Relaxed structures: Ti2MnTe6

One point defect at a time was put into Ti2MnTe6: Ti-on-Mn antisite; Mn interstitial. The perfect cell has 36 atoms. Its lattice was held, and the atoms relaxed.

Ti2MnTe6 (P-3m1), spin-polarized, relaxed in rVV10:
{"group": "P-3m1", "cell": {"a": 3.84, "c": 19.393}, "sites": [["Mn", "1a", 0, 0, 0], ["Te", "2d", "1/3", "2/3", 0.2417], ["Te", "2d", "1/3", "2/3", 0.5815], ["Te", "2d", "1/3", "2/3", 0.9209], ["Ti", "2c", 0, 0, 0.3301]]}

A neutral Ti-on-Mn antisite in Ti2MnTe6 (P-3m1), 36-atom cell, spin-polarized, relaxed in rVV10:
{"group": "P-3m1", "cell": {"a": 7.68, "c": 19.393}, "sites": [["Mn", "3f", 0, 0.5, 0.5], ["Te", "2d", "1/3", "2/3", 0.0801], ["Te", "2d", "1/3", "2/3", 0.4208], ["Te", "2d", "1/3", "2/3", 0.7445], ["Te", "6i", 0.1663, 0.3326, 0.9195], ["Te", "6i", 0.167, 0.334, 0.2574], ["Te", "6i", 0.1705, 0.3409, 0.5829], ["Ti", "1b", 0, 0, 0.5], ["Ti", "2c", 0, 0, 0.1691], ["Ti", "6i", 0.0001, 0.5, 0.1685]]}

A neutral Mn interstitial in Ti2MnTe6 (P-3m1), 36-atom cell, spin-polarized, relaxed in rVV10:
{"group": "P-3m1", "cell": {"a": 7.68, "c": 19.393}, "sites": [["Mn", "1a", 0, 0, 0], ["Mn", "1b", 0, 0, 0.5], ["Mn", "3f", 0, 0.5, 0.5], ["Te", "2d", "1/3", "2/3", 0.08], ["Te", "2d", "1/3", "2/3", 0.4209], ["Te", "2d", "1/3", "2/3", 0.7442], ["Te", "6i", 0.1652, 0.3304, 0.2587], ["Te", "6i", 0.1668, 0.3337, 0.5791], ["Te", "6i", 0.171, 0.3419, 0.9183], ["Ti", "2c", 0, 0, 0.1665], ["Ti", "6i", 0.0106, 0.5053, 0.1711]]}
